Relaxed structures: W3Hf on amorphous ZrO2

The learned potential PET-MAD made the oxide and the electrode by melting and quenching. DFT then relaxed the atoms toward forces of 0.1 eV/Å.

A periodic stack of oxide and electrode (Hf18O84W52Zr42), relaxed in r2SCAN:
196
Lattice="10.5 0 0 0 10.5 0 0 0 26.2095" pbc="T T T"
Zr 6.385 8.374 0.218
Zr 3.675 10.398 0.216
Zr 7.763 1.66 0.282
O 10.439 5.285 0.398
Zr 3.428 3.294 0.647
O 7.04 3.649 0.838
Zr 9.524 6.883 0.946
O 6.819 10.371 0.939
O 5.47 6.537 1.034
O 1.593 2.622 1.23
O 4.551 8.874 1.246
O 1.921 10.222 1.19
O 9.506 2.683 1.268
O 4.359 1.54 1.454
O 1.942 7.55 1.62
O 7.696 8.15 1.883
O 10.066 10.381 1.904
O 3.573 4.781 1.978
Zr 3.798 7.156 2.215
O 8.504 5.569 2.292
O 7.614 1.523 2.469
Zr 8.047 3.608 2.717
Zr 8.164 9.922 2.665
Zr 0.577 1.846 2.784
O 9.96 7.771 2.925
Zr 1.187 8.935 2.895
Zr 5.536 1.246 3.104
O 6.058 3.136 3.628
O 3.229 8.718 3.559
O 6.412 10.102 3.817
O 1.253 0.316 3.946
O 9.69 2.907 3.869
O 1.933 3.015 3.984
Zr 3.203 4.607 3.97
O 4.77 6.3 3.96
Zr 8.585 6.634 4.045
O 2.095 6.16 4.054
O 4.06 1.102 4.515
O 7.932 4.66 4.579
O 8.896 10.129 4.678
O 1.078 8.606 5.148
O 7.313 7.718 5.168
Zr 3.363 9.905 5.163
O 10.003 6.031 5.289
O 4.083 3.718 5.629
Zr 6.402 3.456 5.685
Zr 9.798 3.936 5.694
Zr 5.433 6.98 5.726
O 5.152 9.079 5.891
Zr 7.132 9.942 5.894
Zr 1.393 6.721 5.959
Zr 0.011 10.259 5.995
O 6.495 1.414 6.076
Zr 2.372 2.465 6.162
O 1.321 4.452 6.223
O 0.127 1.924 6.257
O 2.066 0.34 6.412
O 3.494 6.381 6.492
O 6.037 5.28 6.559
O 8.17 3.517 6.806
O 8.681 9.71 7.382
Hf 4.372 4.525 7.648
W 5.544 1.674 8.026
W 4.952 9.315 8.017
W 0.29 2.103 8.319
W 0.958 4.577 8.286
Hf 2.501 10.072 8.332
W 3.468 7.139 8.418
W 1.008 7.374 8.741
Hf 8.465 3.907 8.776
W 10.208 9.606 8.886
W 2.759 2.672 9.155
Hf 7.356 9.712 9.16
W 5.652 6.373 9.961
W 4.545 0.851 10.203
W 7.039 2.041 10.208
W 5.038 3.763 10.21
W 2.677 5.33 10.194
W 9.391 1.002 10.35
W 1.507 0.759 10.554
W 4.818 8.734 10.586
Hf 9.708 6.466 10.652
Hf 0.191 3.523 11.014
W 7.342 4.7 11.343
Hf 1.996 8.042 11.337
W 9.758 9.356 11.8
W 2.828 2.977 12.01
W 4.473 5.725 12.22
W 3.382 0.237 12.347
Hf 6.637 10.432 12.307
Hf 7.253 7.423 12.596
W 1.486 5.327 12.748
Hf 5.462 2.653 12.755
W 0.559 0.979 12.865
Hf 8.544 2.324 12.915
W 9.377 5.093 13.301
W 4.42 8.538 13.255
W 10.392 7.463 13.476
W 6.823 4.769 13.996
W 1.694 9.512 14.022
W 8.786 9.653 14.202
W 0.84 3.101 14.31
W 2.582 7.016 14.346
W 3.576 4.373 14.444
W 4.177 0.877 14.654
W 5.346 6.681 15.004
W 7.09 1.326 15.082
W 6.249 9.232 15.094
W 9.924 1.069 15.545
W 8.214 7.135 15.472
W 8.795 3.643 15.566
Hf 0.604 5.571 15.871
W 5.479 3.212 16.012
W 3.712 8.716 16.009
W 0.301 8.624 16.145
W 2.07 0.47 16.305
W 3.011 2.976 16.63
W 6.797 5.411 16.806
W 8.187 9.804 16.865
Hf 3.599 5.761 17.175
Hf 5.081 0.553 17.271
Hf 0.438 2.743 17.486
Hf 7.96 2.152 17.871
W 9.078 4.87 17.905
W 8.789 7.408 17.973
Hf 5.893 8.009 17.969
W 0.081 10.367 18.158
W 0.861 7.53 18.398
W 2.942 9.183 18.477
W 2.573 1.28 18.768
O 2.674 6.209 18.969
Zr 1.115 4.855 19.624
Hf 6.679 5.04 19.603
O 7.475 7.719 19.636
O 4.459 8.333 19.598
O 1.275 2.738 19.671
O 8.062 1.517 19.857
O 5.975 3.201 19.93
Zr 8.171 9.781 19.972
O 10.178 0.18 20.243
O 3.717 1.738 20.437
O 6.184 10.445 20.442
Zr 9.906 2.367 20.488
O 0.794 6.947 20.471
O 5.039 5.699 20.717
Zr 9.201 6.649 20.78
Zr 3.254 6.958 20.907
Zr 4.176 10.19 20.872
Zr 4.046 3.631 21.048
O 10.114 4.505 21.146
Zr 0.951 9.139 21.054
O 2.466 4.931 21.296
Zr 6.67 1.822 21.357
O 7.605 5.415 21.433
O 9.405 8.59 21.454
O 2.354 10.428 21.969
O 8.401 2.664 22.16
O 4.635 8.611 22.3
O 0.366 1.839 22.41
O 5.613 3.447 22.377
O 2.102 7.854 22.406
O 7.838 0.195 22.516
O 5.125 0.853 22.629
O 7.171 7.905 22.599
Zr 6.043 6.233 22.767
O 3.945 6.123 22.899
O 3.136 3.01 22.959
O 9.491 6.483 23.013
Zr 8.985 4.48 23.088
Zr 6.205 9.629 23.342
Zr 2.08 1.241 23.452
Zr 9.307 1.234 23.622
O 10.363 9.877 23.611
Zr 2.251 5.033 23.7
Zr 9.062 8.293 23.7
O 0.357 4.442 23.873
O 7.122 4.982 23.994
Zr 3.432 7.988 24.042
Zr 5.067 2.512 24.101
O 5.49 7.03 24.665
O 6.635 1.553 24.786
O 8.981 3.018 24.755
O 7.515 9.079 24.804
O 2.379 6.605 24.898
O 2.32 9.754 24.85
O 0.758 1.501 24.957
O 4.892 9.488 24.96
O 3.563 1.593 25.148
O 2.231 3.958 25.413
O 4.837 4.019 25.447
O 9.101 0.503 25.599
O 10.095 8.265 25.698
Zr 0.231 3.486 25.9
Zr 0.428 10.081 25.895
Zr 6.422 5.3 25.98
O 7.895 6.714 25.957

A periodic stack of oxide and electrode (Hf18O84W52Zr42), relaxed in r2SCAN:
196
Lattice="10.5 0 0 0 10.5 0 0 0 26.2562" pbc="T T T"
Zr 1.657 5.606 0.128
Zr 8.148 9.595 0.146
O 4.574 10.263 0.093
Zr 3.891 8.409 0.26
Zr 7.717 2.807 0.377
O 0.651 0.5 0.524
Zr 1.863 2.14 0.594
O 5.949 1.717 0.766
O 6.143 4.29 0.818
O 4.955 6.682 0.987
O 8.487 0.903 1.094
O 6.607 9.111 1.328
O 2.432 7.157 1.395
O 7.894 6.659 1.514
Zr 4.565 3.399 1.633
O 2.353 4.096 1.607
O 0.166 6.006 1.627
O 3.428 1.356 1.832
O 9.347 9.075 1.964
Zr 5.35 0.194 2.249
O 8.519 3.376 2.293
Zr 9.977 0.551 2.413
O 4.077 8.964 2.382
O 0.964 1.946 2.581
Zr 8.992 5.318 2.57
Zr 0.783 7.696 2.688
O 5.563 2.327 3.049
Zr 4.12 6.88 2.975
Zr 7.648 8.293 2.981
O 1.083 9.704 3.1
O 4.264 4.747 3.259
O 6.126 7.036 3.354
Zr 2.471 0.71 3.595
O 6.945 10.21 3.558
Zr 1.881 4.312 3.762
O 9.607 7.157 3.788
O 10.409 4.271 3.927
O 2.045 6.509 3.865
O 2.97 2.659 4.181
O 4.29 0.329 4.335
O 9.315 1.147 4.349
O 7.842 5.071 4.411
Zr 8.644 3.138 4.697
Zr 4.979 2.979 4.82
O 4.353 7.068 5.06
O 7.633 8.261 5.089
Zr 6.356 6.447 5.314
O 6.946 2.158 5.362
O 1.892 0.467 5.576
Zr 7.597 10.466 5.571
O 2.401 4.496 5.84
O 5.494 4.666 5.863
Zr 9.472 7.534 5.98
O 9.635 9.644 6.156
Zr 2.802 6.489 6.317
O 9.784 3.009 6.374
Zr 0.108 1.051 6.49
O 0.982 7.277 6.527
O 5.808 10.173 6.519
Zr 3.747 10.492 6.502
O 4.279 2.112 6.583
O 3.343 8.589 7.242
O 9.577 5.85 7.442
Hf 2.692 3.233 7.606
Hf 5.422 4.95 7.924
W 5.775 2.142 8.147
W 9.136 9.636 8.221
Hf 10.027 3.911 8.297
Hf 7.886 6.677 8.441
Hf 6.379 10.046 8.537
Hf 0.63 6.817 8.607
Hf 4.616 7.669 8.742
W 8.372 1.493 8.938
W 2.355 9.351 9.049
W 0.831 0.992 9.209
W 2.947 5.419 9.303
W 3.786 0.838 9.681
W 7.398 3.898 9.667
W 4.703 3.34 10.097
W 10.493 8.808 10.239
W 1.965 2.902 10.438
W 7.738 8.679 10.659
W 5.719 5.963 10.751
W 8.694 5.907 10.971
W 6.789 1.4 11.085
W 9.474 3.21 11.14
W 5.12 9.441 11.163
W 0.7 5.336 11.279
Hf 2.633 7.49 11.289
W 9.563 0.436 11.474
W 3.324 4.666 11.927
Hf 1.903 10.359 12.018
W 4.065 1.904 12.244
W 6.405 3.971 12.501
W 10.042 8.166 12.698
W 7.161 7.265 12.761
Hf 1.067 2.789 13.152
W 7.803 9.854 13.184
W 4.489 6.65 13.266
W 8.571 2.073 13.397
W 4.469 9.35 13.565
Hf 9.164 5.184 13.676
W 1.744 5.547 13.923
W 5.9 1.117 13.963
W 4.195 3.744 14.271
W 10.441 0.205 14.396
W 2.998 1.015 14.404
Hf 1.894 8.556 14.63
W 6.317 5.881 14.878
W 9.101 8.054 15.122
W 7.047 3.339 15.156
W 6.521 8.523 15.336
W 9.945 3.241 15.604
W 3.49 6.424 15.687
W 7.934 0.678 15.825
W 2.085 3.645 16.053
W 0.599 6.277 16.141
W 4.546 9.779 16.331
W 4.796 1.941 16.352
W 2.292 0.597 16.775
W 0.089 9.536 16.803
W 4.953 4.428 16.909
Hf 8.248 5.508 16.861
W 7.874 2.714 17.531
W 10.362 1.698 17.569
W 2.653 8.162 17.603
Hf 5.419 7.012 17.688
Hf 7.996 9.022 17.814
W 2.634 5.512 18.167
W 10.433 4.406 18.273
Hf 2.758 2.72 18.709
Hf 0.144 7.216 18.727
Zr 5.611 0.861 18.903
Hf 1.514 10.288 19.237
O 6.811 2.577 19.27
O 7.302 10.123 19.419
O 8.737 7.844 19.554
O 5.657 6.718 19.701
O 1.045 1.805 19.829
Zr 5.333 4.509 19.762
O 3.169 4.694 19.946
O 4.39 2.271 20.004
O 9.959 4.226 20.403
Zr 4.489 8.221 20.43
O 4.857 10.204 20.54
Zr 8.312 2.928 20.578
O 0.165 9.73 20.784
O 0.502 6.614 20.895
Zr 8.606 9.627 20.907
O 7.292 4.729 20.966
Zr 8.828 6.148 20.973
Zr 1.433 4.481 21.104
O 9.127 1.234 21.325
Zr 1.405 8.295 21.674
O 2.355 10.452 21.729
Zr 0.788 1.308 21.919
Zr 4.237 1.275 21.859
O 6.409 2.043 21.9
O 2.533 2.554 21.901
O 4.939 4.923 21.936
O 3.217 7.551 21.87
O 8.832 7.918 22.111
O 5.651 7.754 22.234
O 7.5 10.055 22.516
O 2.427 5.174 22.725
O 0.57 3.304 22.931
O 8.392 3.278 22.867
Zr 6.311 3.831 22.99
O 9.176 5.653 23.011
Zr 4.222 6.271 23.301
O 4.836 0.062 23.5
O 10.182 0.511 23.481
Zr 8.193 1.303 23.491
O 4.429 2.709 23.501
O 0.696 8.449 23.467
Zr 6.153 8.971 23.692
Zr 2.537 3.46 23.973
Zr 9.5 7.439 24.067
O 5.916 5.381 24.307
Zr 9.723 4.152 24.379
O 2.115 1.359 24.696
O 6.669 2.554 24.671
O 4.812 7.781 24.76
O 7.125 0.07 24.958
O 3.143 5.395 25.031
O 7.565 7.793 24.971
Zr 0.967 10.113 24.955
O 0.159 6.055 25.062
Zr 5.014 1.371 25.16
O 9.145 2.312 25.181
O 2.24 8.75 25.54
O 9.806 8.969 25.496
O 1.055 3.694 25.602
O 8.308 4.716 25.827
O 3.705 2.83 25.983
Zr 6.586 6.094 26.163

A periodic stack of oxide and electrode (Hf18O84W52Zr42), relaxed in r2SCAN:
196
Lattice="10.5 0 0 0 10.5 0 0 0 26.0619" pbc="T T T"
O 4.123 2.569 0.095
Zr 6.525 5.908 0.321
Zr 9.578 4.189 0.384
Zr 3.334 7.545 0.353
Zr 8.474 9.306 0.503
O 8.134 2.566 0.573
O 4.469 9.317 0.618
O 0.878 2.9 0.768
O 2.286 0.63 0.959
Zr 6.018 2.546 1.063
O 4.75 6.407 1.059
O 10.153 0.135 1.325
O 0.392 5.366 1.269
O 6.915 8.082 1.266
O 1.676 8.336 1.27
O 8.124 5.554 1.638
O 9.501 8.015 1.631
O 2.856 4.392 1.765
O 7.574 10.479 1.895
O 4.885 1.126 2.014
O 5.826 4.406 2.087
Zr 5.634 9.735 2.341
Zr 0.674 6.907 2.484
Zr 1.538 10.076 2.491
Zr 9.061 1.422 2.639
O 9.547 3.454 2.577
Zr 1.216 3.52 2.909
O 7.168 2.352 2.997
O 3.294 7.038 3.001
Zr 7.933 7.547 3.075
Zr 4.102 5.04 3.22
O 0.755 1.319 3.327
Zr 7.62 4.375 3.264
O 3.406 9.915 3.489
O 1.445 5.39 3.734
O 3.21 3.091 3.766
O 6 8.352 3.764
O 9.685 6.704 3.888
O 1.142 8.546 3.91
O 5.897 0.361 4.274
Zr 3.972 1.318 4.345
O 7.165 6.066 4.264
O 8.455 8.955 4.412
O 8.955 1.301 4.614
O 5.667 3.866 4.643
Zr 3.128 7.976 4.751
O 0.7 3.367 5
Zr 7.012 2.039 5.124
O 8.244 3.781 5.135
O 3.651 5.698 5.208
O 2.427 1.044 5.631
Zr 10.039 8.002 5.554
Zr 6.634 9.202 5.629
Zr 0.348 1.458 5.697
Zr 1.512 5.066 5.826
O 4.557 8.94 5.981
O 0.054 9.889 6.022
O 1.665 7.315 6.11
O 4.934 1.954 6.179
Zr 7.991 5.472 6.235
O 10.026 5.823 6.424
O 7.205 0.473 6.464
Zr 4.813 4.239 6.535
O 8.003 7.71 6.542
O 2.813 3.683 6.795
O 6.006 5.874 7.046
Hf 3.123 1.651 7.558
Hf 6.207 1.332 8.045
W 4.301 9.2 8.042
W 10.414 9.84 8.004
Hf 2.014 7.419 8.244
W 10.134 5.476 8.518
Hf 8.209 7.837 8.646
W 0.27 1.79 8.713
Hf 2.141 4.334 8.704
W 5.029 6.898 8.657
W 6.99 5.067 8.85
W 8.653 3.204 9.206
W 1.989 10.284 9.381
W 8.487 0.175 9.473
W 5.092 3.37 9.673
W 6.087 9.345 10.043
W 4.258 0.72 10.189
W 0.137 8.591 10.48
W 3.863 5.395 10.562
W 2.364 2.421 10.667
W 1.283 5.976 10.869
W 6.463 6.697 10.913
Hf 3.545 8.223 10.92
W 6.707 1.505 10.957
W 0.051 3.627 10.975
W 9.157 6.186 10.969
W 10.01 1.038 11.242
Hf 7.512 3.983 11.743
W 8.345 8.613 11.816
W 2.006 10.209 11.983
W 4.476 2.944 12.405
W 4.703 0.271 12.684
W 2.3 4.543 12.952
W 5.207 5.435 12.955
W 5.883 8.339 12.965
W 7.422 0.226 13.1
W 1.522 1.956 13.121
Hf 0.356 7.523 13.227
W 10.202 4.846 13.346
W 3.16 6.95 13.389
W 9.289 2.367 13.531
W 7.82 6.174 13.518
W 10.137 10.163 13.586
W 6.519 2.693 14.172
Hf 2.681 9.546 14.593
W 3.45 1.867 15.018
Hf 8.006 8.54 15.063
W 5.572 10.31 15.092
W 3.96 4.369 15.209
W 4.961 7.303 15.317
W 1.085 3.94 15.49
W 0.626 1.353 15.558
W 1.948 6.565 15.617
W 8.813 3.59 15.701
W 6.515 5.062 15.693
W 9.257 6.141 15.698
W 0.322 8.944 15.843
Hf 8.384 0.823 15.988
Hf 5.668 2.324 16.765
W 3.901 6.134 17.304
Hf 3.981 9.115 17.322
W 6.617 9.856 17.364
Hf 2.312 2.985 17.811
Hf 6.625 7.155 17.814
W 1.273 0.166 17.868
W 9.974 2.165 17.931
Hf 0.411 5.559 17.859
Hf 8.056 4.525 18.067
Hf 9.239 8.896 18.132
W 1.682 8.217 18.316
O 10.404 7.302 18.998
O 4.935 9.643 19.226
O 1.668 4.49 19.325
O 3.653 2.598 19.461
O 4.303 5.651 19.487
Zr 3.497 0.594 19.751
O 9.307 1.931 19.991
O 6.231 7.453 19.973
O 7.829 4.03 20.087
Zr 4.057 7.667 20.126
Zr 6.892 9.535 20.224
O 2.015 7.664 20.268
O 9.066 9.302 20.333
Zr 10.328 3.841 20.373
Zr 6.357 5.452 20.526
Zr 0.257 0.503 20.553
O 6.405 0.976 20.622
Zr 3.409 4.268 20.678
Zr 0.124 7.721 21.102
O 10.073 5.775 21.192
O 2.432 0.178 21.355
O 0.941 2.294 21.358
Zr 7.457 2.416 21.386
O 5.404 3.749 21.372
O 4.302 8.704 21.895
O 1.966 4.505 22.066
O 4.221 5.941 22.061
O 6.998 8.958 22.235
O 9.34 3.597 22.337
O 0.245 9.696 22.256
O 7.212 5.596 22.369
O 8.334 0.941 22.702
O 1.556 7.567 22.712
O 9.366 7.542 22.91
Zr 2.525 9.387 22.959
Zr 0.738 3.155 23.188
Zr 9.119 5.57 23.161
Zr 8.766 9.462 23.161
O 6.857 2.943 23.338
Zr 5.623 4.649 23.545
Zr 2.57 6.024 23.493
Zr 5.566 8.511 23.647
O 4.463 10.23 23.944
O 3.73 4.327 24.114
O 0.547 4.974 24.086
O 3.56 7.842 24.33
O 5.895 6.565 24.493
Zr 7.879 1.777 24.601
O 1.967 2.289 24.554
O 7.405 8.953 24.742
O 1.938 10.233 24.706
O 9.858 2.547 24.776
O 9.373 10.479 24.968
O 8.508 5.323 25.107
O 6.119 4.13 25.543
O 6.227 1.107 25.588
O 2.433 5.933 25.573
Zr 3.943 0.568 25.716
Zr 0.665 1.013 25.691
Zr 2.634 3.867 25.894
